Relaxed crystal structures

UZrN2 (I41/amd), relaxed in r2SCAN:
{"group": "I4_1/amd", "origin": 1, "cell": {"a": 4.73, "c": 9.572}, "sites": [["U", "4a", 0, 0, 0], ["Zr", "4b", 0, 0, 0.5], ["N", "8e", 0, 0, 0.2561]]}
